Relaxed point defects in HgZn3Se4 (Pmn21)

Each is one defect in a periodic cell, named by the atoms that it adds and removes. Nearby atoms may have rearranged, and its site needn't be the most stable one. Unless it was free, the lattice is the bulk crystal's, which may come from another functional.

Ag in place of one Hg atom (AgHg5Se24Zn18, charge -1), relaxed in r2SCAN+rVV10:
48
Lattice="0 7.0309 -6.6899 8.1273 0 -6.6899 -8.1273 -7.0309 -6.6899" pbc="T T T"
Se -0.007 1.125 -17.437
Zn 1.977 2.345 -16.769
Zn 0.001 -1.181 -16.74
Se 0.016 -1.357 -14.294
Se 2.141 2.399 -14.313
Se -4.059 -1.135 -14.07
Ag -0.008 -5.884 -13.353
Zn -2.036 -2.4 -13.442
Zn 2.064 -2.416 -13.444
Hg -0.022 1.142 -13.393
Zn -4.106 1.231 -13.418
Zn 4.056 1.211 -13.406
Zn 6.147 4.673 -13.431
Se -4.062 -5.67 -10.969
Se -6.223 -2.404 -10.991
Se -1.911 -2.395 -10.977
Se 1.927 -2.407 -10.978
Se 4.07 1.346 -10.964
Se -4.068 1.359 -10.959
Se 1.927 4.635 -10.969
Se 6.221 4.632 -10.976
Se -0.004 1.131 -10.731
Zn -1.992 -4.679 -10.087
Hg -4.077 -1.154 -10.062
Zn 0.007 -1.218 -10.061
Zn -2.027 2.383 -10.081
Zn 2.026 2.371 -10.078
Zn -6.097 -4.651 -10.041
Hg 4.063 -1.149 -10.019
Zn 6.094 2.385 -10.03
Hg 4.088 5.9 -10.03
Se -6.019 -4.659 -7.625
Se -2.163 -4.642 -7.631
Se 0.018 -1.349 -7.614
Se -2.159 2.393 -7.631
Se 2.145 2.366 -7.636
Se 6.012 2.382 -7.615
Se 0.015 5.707 -7.609
Se -4.055 -1.135 -7.397
Se 4.089 -1.141 -7.375
Zn -2.029 -2.375 -6.751
Zn 2.023 4.654 -6.766
Zn 2.066 -2.364 -6.724
Hg -0.012 1.164 -6.655
Zn 4.105 1.234 -6.733
Se -1.908 -2.386 -4.299
Se -0.008 1.127 -4.028
Zn 0.007 -1.224 -3.326

Ag in place of one Hg atom (AgHg5Se24Zn18, charge +1, atomic moments summing to 1.5 μB), relaxed in r2SCAN+rVV10:
48
Lattice="0 7.0309 -6.6899 8.1273 0 -6.6899 -8.1273 -7.0309 -6.6899" pbc="T T T"
Se 0.024 1.122 -17.458
Zn 2.025 2.359 -16.769
Zn 0.017 -1.199 -16.74
Se 0.005 -1.333 -14.299
Se 2.128 2.392 -14.318
Se -4.063 -1.143 -14.071
Ag 0.004 -5.898 -13.36
Zn -2.035 -2.393 -13.446
Zn 2.037 -2.383 -13.431
Zn -4.089 1.22 -13.411
Hg -0.025 1.158 -13.353
Zn 4.054 1.221 -13.407
Zn 6.107 4.68 -13.419
Se -4.062 -5.676 -10.959
Se -6.205 -2.411 -10.973
Se -1.91 -2.397 -10.989
Se 1.932 -2.401 -10.977
Se -4.05 1.345 -10.959
Se 4.063 1.339 -10.964
Se 1.925 4.638 -10.967
Se 6.224 4.634 -10.969
Se 0 1.122 -10.719
Zn -6.113 -4.672 -10.054
Zn -1.993 -4.672 -10.106
Zn 0.007 -1.228 -10.061
Zn -2.016 2.374 -10.078
Zn 2.028 2.37 -10.085
Hg -4.058 -1.152 -10.043
Hg 4.073 -1.15 -10.025
Zn 6.082 2.375 -10.049
Hg 4.082 5.892 -10.029
Se -6.028 -4.665 -7.606
Se -2.157 -4.645 -7.648
Se 0.009 -1.348 -7.614
Se -2.15 2.401 -7.629
Se 2.135 2.384 -7.639
Se 6.03 2.365 -7.615
Se 0.005 5.722 -7.598
Se -4.062 -1.141 -7.393
Se 4.073 -1.133 -7.379
Zn 2.021 4.659 -6.75
Zn -2.03 -2.371 -6.747
Zn 2.051 -2.362 -6.73
Hg -0.01 1.151 -6.676
Zn 4.08 1.238 -6.732
Se -1.906 -2.394 -4.292
Se -0.015 1.132 -4.041
Zn 0.007 -1.208 -3.352

Ag in place of one Hg atom (AgHg5Se24Zn18, atomic moments summing to 0.7 μB), relaxed in r2SCAN+rVV10:
48
Lattice="0 7.0309 -6.6899 8.1273 0 -6.6899 -8.1273 -7.0309 -6.6899" pbc="T T T"
Se -0.016 1.128 -17.467
Zn 1.983 2.34 -16.771
Zn 0.006 -1.183 -16.745
Se 0.001 -1.343 -14.307
Se 2.132 2.396 -14.324
Se -4.06 -1.138 -14.082
Ag 0.001 -5.898 -13.378
Zn -2.041 -2.393 -13.442
Zn 2.026 -2.404 -13.436
Zn -4.105 1.222 -13.415
Hg -0.034 1.156 -13.386
Zn 4.054 1.222 -13.411
Zn 6.127 4.698 -13.426
Se -4.06 -5.669 -10.977
Se -6.221 -2.405 -10.989
Se -1.919 -2.395 -10.986
Se 1.921 -2.41 -10.982
Se 4.069 1.347 -10.972
Se -4.067 1.361 -10.963
Se 1.931 4.636 -10.982
Se 6.22 4.637 -10.98
Se -0.002 1.129 -10.736
Zn -6.102 -4.666 -10.068
Zn -1.996 -4.673 -10.088
Zn 0.001 -1.221 -10.067
Hg -4.074 -1.147 -10.069
Zn -2.021 2.381 -10.083
Zn 2.028 2.373 -10.088
Hg 4.06 -1.146 -10.031
Zn 6.09 2.381 -10.043
Hg 4.08 5.902 -10.04
Se -6.03 -4.674 -7.64
Se -2.177 -4.635 -7.637
Se 0.009 -1.346 -7.624
Se -2.149 2.412 -7.634
Se 2.138 2.383 -7.648
Se 6.024 2.383 -7.624
Se 0.028 5.719 -7.629
Se -4.075 -1.143 -7.404
Se 4.08 -1.126 -7.388
Zn -2.037 -2.365 -6.754
Zn 2.03 4.657 -6.759
Zn 2.056 -2.361 -6.734
Hg -0.01 1.157 -6.673
Zn 4.094 1.252 -6.734
Se -1.913 -2.387 -4.304
Se -0.012 1.128 -4.046
Zn 0.009 -1.223 -3.36

Cu in place of one Zn atom (CuHg6Se24Zn17, atomic moments summing to 0.8 μB), relaxed in r2SCAN+rVV10:
48
Lattice="0 7.0309 -6.6899 8.1273 0 -6.6899 -8.1273 -7.0309 -6.6899" pbc="T T T"
Se 0.007 1.122 -17.428
Zn 2.036 2.358 -16.775
Zn 0.014 -1.219 -16.742
Se 0.025 -1.346 -14.307
Se 2.132 2.381 -14.322
Se -4.047 -1.137 -14.082
Hg -0.012 -5.879 -13.382
Zn -2.019 -2.374 -13.439
Zn 2.063 -2.383 -13.405
Zn -4.067 1.219 -13.412
Zn 4.053 1.209 -13.401
Zn 6.101 4.652 -13.426
Hg -0.018 1.148 -13.327
Se -4.036 -5.668 -10.962
Se -6.183 -2.39 -10.973
Se -1.833 -2.372 -11.006
Se 1.875 -2.419 -10.968
Se -4.054 1.339 -10.969
Se 4.052 1.342 -10.954
Se 1.916 4.61 -10.968
Se 6.219 4.641 -10.98
Se -0.048 1.086 -10.696
Zn -6.093 -4.656 -10.09
Zn -1.988 -4.64 -10.081
Hg -3.995 -1.166 -10.06
Cu 0.024 -1.225 -10.05
Zn 1.989 2.338 -10.062
Zn -2.025 2.382 -10.084
Zn 6.097 2.374 -10.083
Hg 4.02 -1.173 -10.039
Hg 4.061 5.886 -10.04
Se 0.05 -1.338 -7.653
Se -5.985 -4.643 -7.645
Se -2.143 -4.623 -7.633
Se -2.159 2.389 -7.629
Se 2.131 2.386 -7.621
Se 5.969 2.387 -7.636
Se 0.014 5.677 -7.609
Se -4.044 -1.143 -7.392
Se 4.075 -1.142 -7.385
Zn 2.046 -2.375 -6.73
Zn -1.994 -2.344 -6.74
Hg -0.03 1.113 -6.677
Zn 4.055 1.211 -6.716
Zn 2.059 4.659 -6.732
Se -1.913 -2.38 -4.291
Se 0.002 1.134 -4.031
Zn 0.007 -1.212 -3.359

Cu in place of one Zn atom (CuHg6Se24Zn17, charge +1, atomic moments summing to 1.5 μB), relaxed in r2SCAN+rVV10:
48
Lattice="0 7.0309 -6.6899 8.1273 0 -6.6899 -8.1273 -7.0309 -6.6899" pbc="T T T"
Se 0.022 1.168 -17.391
Cu 2.02 2.348 -16.764
Zn 0.014 -1.195 -16.737
Se 2.162 2.375 -14.374
Se 0.006 -1.336 -14.291
Se -4.063 -1.132 -14.059
Hg -0.018 -5.877 -13.352
Zn -2.038 -2.369 -13.422
Zn 2.041 -2.375 -13.421
Zn -4.083 1.213 -13.373
Hg 0.007 1.17 -13.368
Zn 4.061 1.214 -13.402
Zn 6.099 4.658 -13.425
Se -4.06 -5.69 -10.955
Se 1.916 -2.464 -10.965
Se -6.195 -2.385 -10.957
Se -1.92 -2.391 -10.975
Se 4.065 1.336 -10.957
Se 1.926 4.618 -10.981
Se 6.219 4.648 -10.973
Se -4.081 1.374 -10.915
Se 0.014 1.118 -10.73
Zn -6.102 -4.659 -10.081
Zn -2.026 -4.657 -10.082
Zn 0.016 -1.236 -10.074
Zn -2.01 2.368 -10.081
Zn 2.03 2.364 -10.064
Zn 6.109 2.373 -10.077
Hg 4.045 -1.171 -10.038
Hg -4.045 -1.12 -10.018
Hg 4.065 5.885 -10.023
Se -2.16 -4.652 -7.616
Se -5.99 -4.645 -7.631
Se 0.012 -1.35 -7.623
Se -2.143 2.387 -7.629
Se 2.133 2.394 -7.623
Se 5.969 2.392 -7.627
Se 0.014 5.688 -7.601
Se -4.057 -1.145 -7.369
Se 4.069 -1.142 -7.389
Zn -2.022 -2.377 -6.737
Zn 2.046 -2.382 -6.747
Hg -0.013 1.14 -6.674
Zn 4.051 1.215 -6.713
Zn 2.05 4.66 -6.716
Se -1.908 -2.392 -4.286
Se -0.001 1.129 -4.033
Zn 0.01 -1.215 -3.359

Cu in place of one Zn atom (CuHg12Se48Zn35, charge -1), relaxed in r2SCAN+rVV10:
96
Lattice="8.1273 7.0309 -6.6899 -8.1273 7.0309 -6.6899 0 14.0618 6.6899" pbc="T T T"
Se -1.92 11.657 -10.983
Se 1.932 11.672 -10.97
Se 0.034 15.214 -10.677
Zn -0.001 12.875 -10.074
Zn 0.042 19.852 -10.085
Se 2.156 16.473 -7.684
Se -6.003 9.43 -7.621
Se -2.15 9.438 -7.64
Se 2.133 9.434 -7.634
Se 5.992 9.433 -7.641
Se 0 12.733 -7.621
Se -2.136 16.458 -7.635
Se 0.015 19.745 -7.629
Se -4.057 12.931 -7.377
Se 4.069 12.93 -7.381
Hg -0.019 8.19 -6.67
Zn -4.071 8.26 -6.687
Zn 4.065 8.262 -6.727
Zn -6.085 11.697 -6.695
Zn -2.022 11.702 -6.723
Zn 2.04 11.707 -6.742
Zn 6.094 11.697 -6.732
Hg 0.065 15.25 -6.694
Zn -4.06 15.289 -6.721
Zn 4.022 15.298 -6.727
Zn -2.021 18.72 -6.745
Zn 2.053 18.686 -6.742
Hg -0.007 22.222 -6.684
Se -1.923 4.626 -4.286
Se 1.932 4.626 -4.285
Se -4.096 8.423 -4.278
Se 4.056 8.373 -4.284
Se -6.216 11.604 -4.285
Se 6.217 11.647 -4.289
Se -1.925 11.662 -4.281
Se 1.931 11.666 -4.291
Se -4.055 15.406 -4.277
Se 4.067 15.404 -4.272
Se -1.913 18.699 -4.295
Se 1.929 18.691 -4.286
Se -4.071 22.432 -4.281
Se 4.062 22.435 -4.281
Se 0.002 8.164 -4.03
Se -0.005 15.193 -4.032
Se 0 22.232 -4.036
Zn 0.001 5.808 -3.38
Hg -4.055 5.976 -3.354
Cu -6.104 9.396 -3.382
Zn -2.059 9.382 -3.409
Zn 2.023 9.403 -3.389
Zn 6.128 9.368 -3.4
Zn 0 12.841 -3.383
Hg -4.133 12.884 -3.363
Zn -6.097 16.424 -3.391
Zn -2.023 16.434 -3.398
Zn 2.021 16.426 -3.397
Zn 6.108 16.429 -3.395
Zn 0.013 19.877 -3.378
Zn -2.031 23.465 -3.392
Zn 2.025 23.477 -3.389
Hg 4.076 5.893 -3.325
Hg 4.088 12.915 -3.34
Hg -4.056 19.948 -3.323
Hg 4.067 19.948 -3.331
Se 0.007 5.688 -0.938
Se -2.155 9.431 -0.95
Se 2.132 9.428 -0.943
Se 0.007 12.721 -0.934
Se -5.992 16.468 -0.945
Se -2.146 16.47 -0.949
Se 2.135 16.468 -0.946
Se 5.986 16.467 -0.946
Se 0.006 19.758 -0.934
Se -4.058 12.93 -0.698
Se 4.07 12.93 -0.689
Se -4.059 19.961 -0.685
Se 4.071 19.961 -0.686
Zn -2.036 11.691 -0.051
Hg -0.028 8.173 0.01
Zn 2.045 11.692 -0.045
Hg -0.012 15.209 0.011
Zn -4.07 15.279 -0.038
Zn 4.059 15.287 -0.036
Zn -6.092 18.731 -0.032
Zn -2.028 18.729 -0.033
Zn 2.042 18.729 -0.038
Zn 6.109 18.732 -0.043
Hg -0.018 1.146 0.102
Se -1.916 11.662 2.397
Se 1.931 11.659 2.399
Se 0.001 8.164 2.656
Se 0.003 15.197 2.654
Zn 0.01 12.842 3.312
Zn -2.027 16.435 3.299
Zn 2.025 16.433 3.329
Se 0.007 12.732 5.748

Bi in place of one Se atom (BiHg6Se23Zn18, charge +1, atomic moments summing to 1.5 μB), relaxed in r2SCAN+rVV10:
48
Lattice="0 7.0309 -6.6899 8.1273 0 -6.6899 -8.1273 -7.0309 -6.6899" pbc="T T T"
Bi 0.095 1.114 -17.28
Zn 0.04 -1.559 -16.618
Zn 2.372 2.539 -16.621
Se 0.012 -1.402 -14.222
Se 2.19 2.415 -14.231
Se -4.085 -1.132 -14.058
Zn 6.105 4.657 -13.466
Zn -2.083 -2.376 -13.417
Zn 2.091 -2.427 -13.424
Hg 0 1.145 -13.387
Zn -4.101 1.219 -13.443
Zn 4.103 1.18 -13.401
Hg -0.179 -5.831 -13.327
Se -4.125 -5.714 -10.994
Se -6.16 -2.465 -11.003
Se 1.938 -2.377 -10.977
Se -1.936 -2.301 -10.984
Se -3.972 1.347 -10.998
Se 4.052 1.337 -10.979
Se 1.927 4.647 -10.962
Se 6.191 4.645 -11.011
Se 0.031 1.125 -10.755
Zn -6.15 -4.718 -10.074
Zn -2.268 -4.495 -10.106
Zn -1.951 2.371 -10.078
Zn 2.029 2.384 -10.09
Zn 6.073 2.37 -10.138
Zn 0.016 -1.201 -10.042
Hg -4.115 -1.108 -9.991
Hg 4.11 -1.124 -10.014
Hg 4.066 5.879 -9.992
Se -2.158 -4.649 -7.665
Se 2.111 2.389 -7.653
Se 5.899 2.446 -7.711
Se -6.038 -4.677 -7.634
Se 0.027 -1.358 -7.619
Se -2.148 2.386 -7.646
Se -0.01 5.714 -7.627
Se -4.039 -1.165 -7.374
Se 4.082 -1.122 -7.383
Zn 4.041 1.235 -6.75
Zn 2.01 4.655 -6.776
Zn -1.993 -2.378 -6.741
Zn 2.071 -2.326 -6.701
Hg -0.017 1.141 -6.694
Se -1.907 -2.407 -4.299
Se -0.043 1.118 -4.057
Zn -0.003 -1.219 -3.374

Bi in place of one Se atom (BiHg6Se23Zn18, charge +3), relaxed in r2SCAN+rVV10:
48
Lattice="0 7.0309 -6.6899 8.1273 0 -6.6899 -8.1273 -7.0309 -6.6899" pbc="T T T"
Zn -0.007 -1.853 -16.653
Zn 3.113 2.821 -16.488
Se 0.028 -1.425 -14.323
Se 2.249 2.389 -14.316
Se -4.06 -1.197 -14.016
Zn 2.111 -2.497 -13.551
Hg 0.029 1.086 -13.551
Zn -2.069 -2.495 -13.54
Zn -4.154 1.161 -13.486
Zn 6.143 4.649 -13.499
Zn 4.154 1.174 -13.395
Hg -0.046 -5.877 -12.925
Se 1.88 -2.537 -11.057
Se -6.149 -2.52 -11.047
Se -1.859 -2.499 -11.03
Se -3.829 1.226 -11.043
Se 4.016 1.298 -10.992
Se 1.866 4.623 -10.954
Se 6.121 4.623 -11.04
Se 0.097 1.083 -10.901
Bi 0.001 -4.517 -10.476
Zn -6.221 -4.821 -10.121
Zn -1.82 2.302 -10.08
Zn 2.02 2.374 -10.095
Zn 6.016 2.368 -10.117
Zn 0.026 -1.126 -10.001
Hg -4.38 -1.029 -9.857
Hg 4.349 -1.015 -9.901
Hg 4.005 5.784 -9.927
Zn -3.068 -4.244 -9.81
Se -6.052 -4.735 -7.698
Se 6.024 2.306 -7.688
Se -2.111 2.372 -7.675
Se 2.098 2.377 -7.683
Se -2.207 -4.669 -7.625
Se 0.038 -1.381 -7.63
Se -0.003 5.83 -7.541
Se -4.01 -1.193 -7.314
Se 4.06 -1.165 -7.343
Zn 4.058 1.243 -6.84
Zn 1.983 4.642 -6.843
Zn -1.95 -2.405 -6.716
Zn 2.051 -2.371 -6.679
Hg 0.015 1.126 -6.675
Se 3.921 1.192 -4.374
Se -1.884 -2.461 -4.279
Se -0.127 1.096 -4.079
Zn -0.011 -1.191 -3.297

Bi in place of one Se atom (BiHg6Se23Zn18, charge +2, atomic moments summing to 0.7 μB), loosely relaxed in r2SCAN+rVV10:
48
Lattice="0 7.0309 -6.6899 8.1273 0 -6.6899 -8.1273 -7.0309 -6.6899" pbc="T T T"
Zn -0.032 -1.805 -16.653
Zn 2.884 2.7 -16.413
Se -0.013 -1.322 -14.332
Se 2.252 2.438 -14.158
Se -4.097 -1.146 -14.051
Zn 1.998 -2.5 -13.525
Zn -2.078 -2.403 -13.49
Zn -4.175 1.209 -13.451
Hg -0.03 1.217 -13.476
Zn 6.101 4.613 -13.472
Zn 4.142 1.154 -13.346
Hg -0.012 -5.991 -13.167
Se 1.639 -2.729 -11.056
Se -6.18 -2.434 -11.054
Se -4.055 -5.72 -11.042
Se -2.027 -2.204 -11.025
Se -3.905 1.277 -11.003
Se 6.096 4.619 -11.024
Se 4.044 1.285 -10.94
Se 1.904 4.646 -10.931
Se 0.107 1.071 -10.83
Bi 0.199 -5.16 -10.586
Zn -6.106 -4.723 -10.175
Zn -1.861 2.282 -10.09
Zn 2.033 2.378 -10.082
Zn 6.065 2.351 -10.097
Zn -2.462 -4.307 -9.979
Zn -0.043 -1.204 -10.019
Hg 4.01 5.919 -9.958
Hg -4.218 -1.105 -9.88
Hg 4.314 -1.081 -9.911
Se -6.047 -4.71 -7.754
Se -2.135 2.344 -7.665
Se 2.129 2.363 -7.662
Se 6.04 2.379 -7.673
Se -2.235 -4.633 -7.604
Se 0 -1.375 -7.616
Se -0.037 5.7 -7.627
Se -4.111 -1.194 -7.281
Se 4.058 -1.139 -7.345
Zn 4.108 1.26 -6.808
Zn 1.992 4.634 -6.834
Zn -2.026 -2.369 -6.725
Hg 0.009 1.131 -6.685
Zn 2.03 -2.299 -6.648
Se -1.892 -2.464 -4.288
Se -0.04 1.127 -4.074
Zn -0.013 -1.187 -3.358

Bi in place of one Se atom (BiHg6Se23Zn18, charge -1), loosely relaxed in r2SCAN+rVV10:
48
Lattice="0 7.0309 -6.6899 8.1273 0 -6.6899 -8.1273 -7.0309 -6.6899" pbc="T T T"
Se -0.013 1.155 -17.417
Zn 2.029 2.39 -16.777
Zn 0.004 -1.194 -16.735
Se -0.011 -1.314 -14.305
Se 2.23 2.349 -14.338
Se -4.074 -1.152 -14.071
Zn -2.045 -2.373 -13.475
Zn 2.026 -2.375 -13.476
Hg -0.005 1.262 -13.451
Hg -0.045 -5.872 -13.384
Zn -4.112 1.166 -13.376
Zn 4.115 1.169 -13.404
Zn 6.156 4.677 -13.416
Se -1.92 -2.393 -11.058
Se 1.952 -2.405 -11.053
Se -4.076 -5.652 -10.961
Se -6.201 -2.378 -10.955
Se 4.058 1.347 -10.957
Se 6.212 4.662 -10.962
Se -4.051 1.352 -10.948
Se 1.95 4.637 -10.923
Se -0.006 1.208 -10.81
Zn 0.019 -1.144 -10.247
Zn -6.127 -4.647 -10.064
Zn -2.039 -4.623 -10.086
Zn 6.094 2.388 -10.079
Hg -4.014 -1.145 -10.031
Hg 4.017 -1.136 -9.964
Zn -2.023 2.388 -10.009
Zn 2.028 2.381 -10.03
Hg 4.063 5.926 -10.021
Bi 0.013 -1.576 -7.704
Se -6.003 -4.656 -7.624
Se -2.25 -4.704 -7.645
Se -2.139 2.422 -7.58
Se 2.104 2.412 -7.604
Se 5.945 2.392 -7.634
Se 0.047 5.698 -7.621
Se -4.098 -1.163 -7.398
Se 4.158 -1.1 -7.336
Zn 2.216 -2.411 -6.665
Hg -0.04 0.904 -6.716
Zn 4.008 1.252 -6.712
Zn 2.055 4.65 -6.715
Zn -2.159 -2.455 -6.637
Se -1.954 -2.381 -4.205
Se -0.014 1.18 -4.003
Zn 0.005 -1.168 -3.397

Bi in place of one Se atom (BiHg12Se47Zn36, atomic moments summing to 0.7 μB), loosely relaxed in r2SCAN+rVV10:
96
Lattice="8.1273 7.0309 -6.6899 -8.1273 7.0309 -6.6899 0 14.0618 6.6899" pbc="T T T"
Se -1.895 11.644 -10.945
Bi 0.011 15.183 -10.494
Zn 0.13 12.586 -9.964
Zn -0.003 19.854 -10.016
Se -6.003 9.42 -7.641
Se -2.142 9.421 -7.605
Se 2.146 9.415 -7.594
Se 5.995 9.43 -7.64
Se -2.2 16.507 -7.552
Se 0.001 19.736 -7.58
Se 0.006 12.66 -7.524
Se 2.152 16.474 -7.529
Se -4.057 12.928 -7.342
Se 4.062 12.931 -7.349
Zn -4.095 8.264 -6.734
Zn 4.098 8.264 -6.703
Zn -6.076 11.657 -6.733
Zn -2.058 11.668 -6.677
Zn 2.064 11.672 -6.669
Zn 6.091 11.667 -6.732
Hg -0.068 15.188 -6.71
Zn -4.097 15.278 -6.678
Zn 4.08 15.267 -6.659
Zn -2.044 18.754 -6.653
Zn 2.043 18.753 -6.66
Hg -0.003 8.174 -6.648
Hg 0.002 22.235 -6.642
Se -1.903 4.614 -4.276
Se 1.958 4.632 -4.258
Se -3.984 8.331 -4.274
Se 4.05 8.377 -4.252
Se -6.198 11.666 -4.274
Se 6.157 11.769 -4.283
Se -4.05 22.419 -4.26
Se 4.104 22.365 -4.267
Se 2.02 25.59 -4.287
Se -1.929 11.644 -4.241
Se 1.929 11.646 -4.235
Se -4.063 15.396 -4.244
Se 4.058 15.437 -4.234
Se -1.923 18.691 -4.223
Se 1.929 18.707 -4.23
Se 0.021 8.134 -4.007
Se 0.004 15.183 -4.045
Se 0.005 22.212 -3.999
Zn 0.006 12.838 -3.354
Zn -6.1 16.422 -3.353
Zn -2.01 16.411 -3.364
Zn 2.004 16.438 -3.357
Zn -2.027 23.442 -3.355
Hg -4.047 5.847 -3.292
Zn 0.016 5.777 -3.342
Hg 4.098 5.891 -3.294
Zn -1.967 9.382 -3.349
Zn 2.023 9.382 -3.347
Zn 5.97 9.573 -3.318
Hg -4.05 12.936 -3.296
Hg 4.024 12.976 -3.274
Zn 6.118 16.421 -3.347
Hg -4.074 19.947 -3.279
Zn -0.001 19.869 -3.323
Hg 4.11 19.903 -3.26
Zn 2.08 23.358 -3.341
Zn -5.779 9.54 -3.232
Se 0.01 5.673 -0.905
Se -2.136 9.408 -0.915
Se 2.116 9.415 -0.91
Se 0.002 12.721 -0.914
Se -5.978 16.437 -0.92
Se -2.133 16.457 -0.925
Se 2.132 16.465 -0.917
Se 5.989 16.451 -0.91
Se 0.012 19.747 -0.891
Se -4.056 12.913 -0.663
Se 4.058 12.932 -0.644
Se -4.069 19.954 -0.647
Se 4.094 19.952 -0.631
Zn -2.025 11.676 -0.03
Zn 2.035 11.681 -0.03
Zn -4.05 15.272 -0.016
Zn 4.052 15.288 -0.007
Zn -6.109 18.71 -0.047
Zn -2.033 18.721 -0.026
Zn 2.056 18.724 -0.007
Zn 6.144 18.72 -0.023
Hg -0.012 8.143 0.061
Hg -0.003 15.201 0.065
Hg -0.006 1.107 0.154
Se -1.901 11.635 2.405
Se 1.949 11.638 2.407
Se 0.011 8.147 2.697
Se 0.02 15.183 2.687
Zn 0.024 12.811 3.31
Zn -2.024 16.415 3.325
Zn 2.053 16.427 3.324
Se 0.015 12.699 5.729

C in place of one Se atom (CHg6Se23Zn18, charge -2), relaxed in r2SCAN+rVV10:
48
Lattice="0 7.0309 -6.6899 8.1273 0 -6.6899 -8.1273 -7.0309 -6.6899" pbc="T T T"
C -0.012 1.135 -17.265
Zn 1.623 2.144 -16.86
Zn -0.007 -0.761 -16.815
Se 2.121 2.372 -14.357
Se 0.012 -1.338 -14.334
Se -4.051 -1.148 -14.082
Zn 2.035 -2.415 -13.452
Zn -2.006 -2.403 -13.436
Hg -0.038 1.137 -13.385
Zn -4.099 1.234 -13.406
Zn 4.02 1.189 -13.429
Zn 6.139 4.68 -13.421
Hg -0.041 -5.842 -12.73
Se -1.892 -2.472 -10.974
Se 1.918 -2.484 -10.982
Se 4.084 1.343 -10.967
Se 1.939 4.641 -10.976
Se 6.292 4.684 -10.97
Se -3.988 -5.628 -10.946
Se -6.288 -2.347 -10.949
Se -4.155 1.373 -10.95
Se -0.014 1.135 -10.716
Hg -4.05 -1.168 -10.152
Zn -1.646 -4.891 -10.146
Zn -6.053 -4.613 -10.059
Zn 0.012 -1.238 -10.121
Zn -2.087 2.358 -10.108
Zn 2.032 2.372 -10.08
Zn 6.134 2.415 -10.067
Hg 4.125 5.933 -10.069
Hg 4.017 -1.184 -10.042
Se -2.169 -4.645 -7.651
Se -6.069 -4.697 -7.629
Se 0.014 -1.358 -7.642
Se 6.067 2.344 -7.632
Se -2.178 2.396 -7.64
Se 2.168 2.396 -7.627
Se 0.013 5.75 -7.608
Se -4.063 -1.158 -7.428
Se 4.069 -1.137 -7.381
Zn -2.035 -2.39 -6.757
Zn 2.049 -2.41 -6.748
Hg -0.013 1.155 -6.704
Zn 4.121 1.241 -6.699
Zn 2.021 4.685 -6.705
Se -1.906 -2.389 -4.292
Se 0.025 1.14 -4.06
Zn 0.013 -1.206 -3.339

C in place of one Se atom (CHg6Se23Zn18, atomic moments summing to 1.4 μB), loosely relaxed in r2SCAN+rVV10:
48
Lattice="0 7.0309 -6.6899 8.1273 0 -6.6899 -8.1273 -7.0309 -6.6899" pbc="T T T"
Se 0.069 1.204 -17.386
Zn 0.031 -1.184 -16.725
Se 2.17 2.428 -14.398
Se 0.025 -1.342 -14.273
Se -4.062 -1.121 -14.077
Zn -2.032 -2.337 -13.401
Zn -4.086 1.234 -13.394
Hg 0.022 1.203 -13.408
Zn 4.049 1.209 -13.399
Zn 6.093 4.639 -13.436
Hg -0.018 -5.89 -13.337
Zn 1.918 -2.369 -13.004
Se -4.065 -5.669 -10.953
Se -6.18 -2.381 -10.962
C 1.869 -2.448 -10.994
Se -1.874 -2.347 -10.951
Se 1.911 4.624 -10.969
Se 6.222 4.626 -10.971
Se 4.055 1.202 -10.941
Se -4.064 1.362 -10.947
Se 0.043 1.08 -10.753
Zn 0.316 -1.371 -10.325
Zn 2.111 -4.291 -10.234
Zn -2.002 -4.635 -10.097
Hg 3.608 -1.508 -10.081
Zn 2.059 2.338 -10.113
Zn 6.07 2.322 -10.091
Zn -1.977 2.368 -10.124
Zn -6.103 -4.632 -10.026
Hg 4.067 5.891 -10.043
Hg -4.058 -1.118 -9.923
Se 0.058 -1.387 -7.734
Se -6.012 -4.572 -7.559
Se -2.164 -4.629 -7.634
Se -2.135 2.358 -7.643
Se 2.139 2.402 -7.644
Se 5.978 2.409 -7.624
Se 0.009 5.682 -7.611
Se 4.094 -1.127 -7.434
Se -4.125 -1.191 -7.273
Zn 2.073 -2.356 -6.723
Zn -1.988 -2.347 -6.732
Hg 0.011 1.085 -6.721
Zn 4.055 1.224 -6.726
Zn 2.059 4.668 -6.727
Se -1.991 -2.362 -4.271
Se 0.016 1.129 -4.047
Zn -0.04 -1.228 -3.373

C in place of one Se atom (CHg6Se23Zn18, charge +2), loosely relaxed in r2SCAN+rVV10:
48
Lattice="0 7.0309 -6.6899 8.1273 0 -6.6899 -8.1273 -7.0309 -6.6899" pbc="T T T"
C -1.071 0.499 -17.793
Zn 0.211 -1.064 -16.637
Zn 2.6 2.623 -16.621
Se 0.042 -1.271 -14.29
Se 2.121 2.333 -14.316
Se -4.033 -1.171 -13.984
Zn 6.28 4.827 -13.753
Zn -1.984 -2.38 -13.427
Zn 2.091 -2.351 -13.425
Zn -4.055 1.216 -13.403
Zn 4.101 1.212 -13.445
Hg -0.147 1.222 -13.277
Hg 0.163 -5.861 -12.738
Se 6.21 5.878 -11.311
Se -1.826 -2.633 -10.99
Se -6.274 -2.389 -10.967
Se 1.939 -2.388 -10.974
Se -3.924 1.217 -10.95
Se 4.097 1.383 -10.98
Se 2.003 4.548 -11.028
Se -4.326 -5.545 -10.902
Se 0.04 1.049 -10.697
Zn -2.034 -5.032 -10.149
Hg 4.124 -1.134 -10.1
Hg -3.941 -1.353 -10.044
Zn -0.038 -1.308 -10.012
Zn -1.931 2.348 -10.048
Zn 2.036 2.323 -10.044
Zn -6.327 -4.611 -9.896
Hg 3.783 6.079 -9.862
Zn 6.088 1.759 -9.745
Se -2.18 -4.661 -7.725
Se 0.181 5.843 -7.731
Se 0.044 -1.386 -7.59
Se 2.144 2.374 -7.628
Se -2.13 2.485 -7.594
Se -6.103 -4.69 -7.453
Se -4.016 -1.152 -7.408
Se 4.108 -1.095 -7.4
Se 6.066 2.309 -7.449
Zn -2.005 -2.406 -6.76
Zn 2.125 -2.405 -6.776
Hg -0.023 1.13 -6.773
Zn 2.02 4.627 -6.756
Zn 4.025 1.244 -6.633
Se -1.874 -2.441 -4.309
Se -0.027 1.089 -4.102
Zn 0.092 -1.283 -3.459
